Relaxed structures: Fm-3m NaI(100) on P63/mmc InGaO3(10-12)

4 cells of NaI(100) on 2 of InGaO3(10-12), with [001] along [1-210]; the film is strained by +4.5% and +4.1% in the plane and −1.7% along its normal. The learned potential PET-MAD placed the film on the substrate, for up to three pairs of terminations. DFT then relaxed up to 6 Å on each side of the interface, with the rest of the substrate held and the rest of the film rigid, and the same atoms of each slab alone.

The interface (28 Ga, 24 I, 28 In, 24 Na and 84 O atoms), relaxed in r2SCAN+rVV10:
188
Lattice="6.643 0 0 0 13.3323 0 0 0 50.4" pbc="T T F"
O 1.644 6.358 7.275
O 4.965 6.358 7.275
O 1.664 2.352 7.561
O 4.986 2.352 7.561
O 3.318 10.963 8.047
O 6.639 10.963 8.047
Ga 0.003 2.117 8.221
Ga 3.325 2.117 8.221
In 3.307 5.934 8.319
In 6.628 5.934 8.319
In 1.659 12.188 8.7
In 4.98 12.188 8.7
O -0.001 0.28 8.874
O 3.321 0.28 8.874
Ga 0 9.484 9.167
Ga 3.322 9.484 9.167
O 3.319 7.758 9.742
O 6.641 7.758 9.742
O 1.665 5.364 9.839
O 4.987 5.364 9.839
O 0.001 3.117 9.862
O 3.323 3.117 9.862
O 1.662 10.02 9.924
O 4.983 10.02 9.924
Ga 1.662 3.62 10.661
Ga 4.984 3.62 10.661
O 1.662 12.451 10.849
O 4.983 12.451 10.849
In 0.001 0.505 11.142
In 3.322 0.505 11.142
In 1.659 7.049 11.112
In 4.981 7.049 11.112
O 1.663 1.823 11.551
O 4.984 1.823 11.551
Ga 1.661 10.677 11.703
Ga 4.983 10.677 11.703
O 1.66 4.423 12.439
O 4.982 4.423 12.439
O 0 6.609 12.433
O 3.321 6.609 12.433
O 1.661 8.874 12.398
O 4.982 8.874 12.398
O 0.001 11.049 12.497
O 3.322 11.049 12.497
O 0 0.339 13.328
O 3.322 0.339 13.328
Ga 0 4.827 13.306
Ga 3.322 4.827 13.306
In 1.661 1.701 13.739
In 4.982 1.701 13.739
In 0 8.367 13.739
In 3.322 8.367 13.739
O 0 3.063 14.15
O 3.322 3.063 14.15
Ga 0 11.907 14.171
Ga 3.322 11.907 14.171
O 0 5.655 15.036
O 3.322 5.655 15.036
O 0 10.143 15.015
O 3.322 10.143 15.015
O 1.661 12.321 15.036
O 4.982 12.321 15.036
O 1.661 7.832 15.058
O 4.982 7.832 15.058
O 1.661 1.58 15.923
O 4.982 1.58 15.923
Ga 1.661 6.069 15.901
Ga 4.982 6.069 15.901
In 0 2.942 16.334
In 3.322 2.942 16.334
In 1.661 9.608 16.334
In 4.982 9.608 16.334
O 1.661 4.305 16.745
O 4.982 4.305 16.745
Ga 1.661 13.148 16.766
Ga 4.982 13.148 16.766
O 0 0.23 17.631
O 3.322 0.23 17.631
O 1.661 6.896 17.631
O 4.982 6.896 17.631
O 1.661 11.385 17.61
O 4.982 11.385 17.61
O 0 9.074 17.652
O 3.322 9.074 17.652
O 0 2.821 18.517
O 3.322 2.821 18.517
Ga 0 7.31 18.496
Ga 3.322 7.31 18.496
In 1.661 4.184 18.929
In 4.982 4.184 18.929
In 0 10.85 18.929
In 3.322 10.85 18.929
O 0 5.546 19.34
O 3.322 5.546 19.34
Ga 0 1.057 19.361
Ga 3.322 1.057 19.361
O 1.661 1.47 20.207
O 4.982 1.479 20.219
O 3.338 8.151 20.187
O 6.626 8.151 20.186
O 1.661 10.328 20.226
O 3.346 12.616 20.223
O 6.617 12.616 20.223
O 4.982 10.329 20.255
Ga 1.659 8.539 20.966
Ga 4.983 8.55 21.05
O 1.661 4.047 21.143
O 4.982 4.07 21.127
In 3.33 5.415 21.517
In 6.634 5.414 21.518
In 1.659 12.128 21.503
In 4.982 12.083 21.59
O 1.66 6.76 21.798
O 4.982 6.797 21.926
Ga 1.66 2.248 21.998
Ga 4.982 2.249 21.972
O 1.661 0.487 22.736
O 1.656 9.235 22.702
O 4.981 0.511 22.833
O 3.345 2.691 22.814
O 6.619 2.692 22.815
O 4.986 9.368 22.761
O 0.058 11.491 22.903
O 3.259 11.49 22.901
Ga 0.038 9.759 23.578
Ga 3.285 9.757 23.56
O 0.04 5.508 23.765
O 3.28 5.509 23.767
In 1.66 6.984 23.932
In 4.981 6.907 24.137
In 3.31 13.267 24.255
In 6.64 13.262 24.256
Ga 0.013 3.731 24.403
Ga 3.31 3.73 24.4
O 0.004 8.148 24.517
O 3.314 8.154 24.5
O 1.662 3.27 25.015
O 4.972 12.398 25.136
O 4.982 3.688 25.165
O 1.652 0.277 25.41
I 1.635 10.553 26.087
Na 1.647 1.84 26.969
Na 4.95 11.564 27.166
I 4.915 7.567 27.344
Na 4.961 4.399 27.442
I 4.946 1.349 27.59
Na 1.518 7.922 27.553
I 1.615 4.951 27.656
I 4.935 11.183 30.37
I 1.615 1.214 30.518
Na 4.922 7.851 30.544
Na 4.934 1.274 30.61
I 4.932 4.607 30.649
I 1.607 8.128 30.609
Na 1.615 11.35 30.632
Na 1.611 4.532 30.657
Na 1.611 1.281 33.732
I 4.932 1.281 33.732
I 1.611 4.614 33.732
Na 4.932 4.614 33.732
Na 1.611 7.947 33.732
I 4.932 7.947 33.732
I 1.611 11.28 33.732
Na 4.932 11.28 33.732
I 1.611 1.281 36.869
Na 4.932 1.281 36.869
Na 1.611 4.614 36.869
I 4.932 4.614 36.869
I 1.611 7.947 36.869
Na 4.932 7.947 36.869
Na 1.611 11.28 36.869
I 4.932 11.28 36.869
Na 1.628 1.29 40.037
I 4.934 1.282 39.98
I 1.613 4.615 39.98
Na 4.95 4.623 40.037
I 4.934 7.948 39.98
Na 1.628 7.957 40.037
I 1.613 11.281 39.98
Na 4.95 11.29 40.037
Na 4.942 1.285 43.041
Na 1.62 4.618 43.041
Na 4.942 7.951 43.041
Na 1.62 11.284 43.041
I 1.618 1.281 43.192
I 4.94 4.614 43.192
I 1.618 7.947 43.192
I 4.94 11.28 43.192

The strained slab of Fm-3m NaI(100) alone (24 I and 24 Na atoms), relaxed in r2SCAN+rVV10:
48
Lattice="6.643 0 0 0 13.3323 0 0 0 28.8" pbc="T T F"
I 4.934 1.209 6.508
I 1.612 4.542 6.508
I 4.934 7.875 6.508
I 1.612 11.208 6.508
Na 1.613 1.209 6.659
Na 4.934 4.542 6.659
Na 1.613 7.875 6.659
Na 4.934 11.208 6.659
I 1.608 1.211 9.722
Na 4.93 1.209 9.665
Na 1.609 4.542 9.665
I 4.929 4.544 9.722
I 1.608 7.877 9.722
Na 4.93 7.875 9.665
Na 1.609 11.208 9.665
I 4.929 11.21 9.722
Na 1.605 1.208 12.832
I 4.926 1.208 12.832
I 1.605 4.541 12.832
Na 4.926 4.541 12.832
Na 1.605 7.874 12.832
I 4.926 7.874 12.832
I 1.605 11.207 12.832
Na 4.926 11.207 12.832
I 1.605 1.208 15.969
Na 4.926 1.208 15.969
Na 1.605 4.541 15.969
I 4.926 4.541 15.969
I 1.605 7.874 15.969
Na 4.926 7.874 15.969
Na 1.605 11.207 15.969
I 4.926 11.207 15.969
Na 1.622 1.218 19.137
I 4.928 1.21 19.08
I 1.607 4.543 19.08
Na 4.944 4.551 19.137
Na 1.622 7.884 19.137
I 4.928 7.876 19.08
I 1.607 11.209 19.08
Na 4.944 11.217 19.137
Na 4.936 1.212 22.141
Na 1.614 4.545 22.141
Na 4.936 7.878 22.141
Na 1.614 11.211 22.141
I 1.612 1.209 22.292
I 4.934 4.542 22.292
I 1.612 7.875 22.292
I 4.934 11.208 22.292
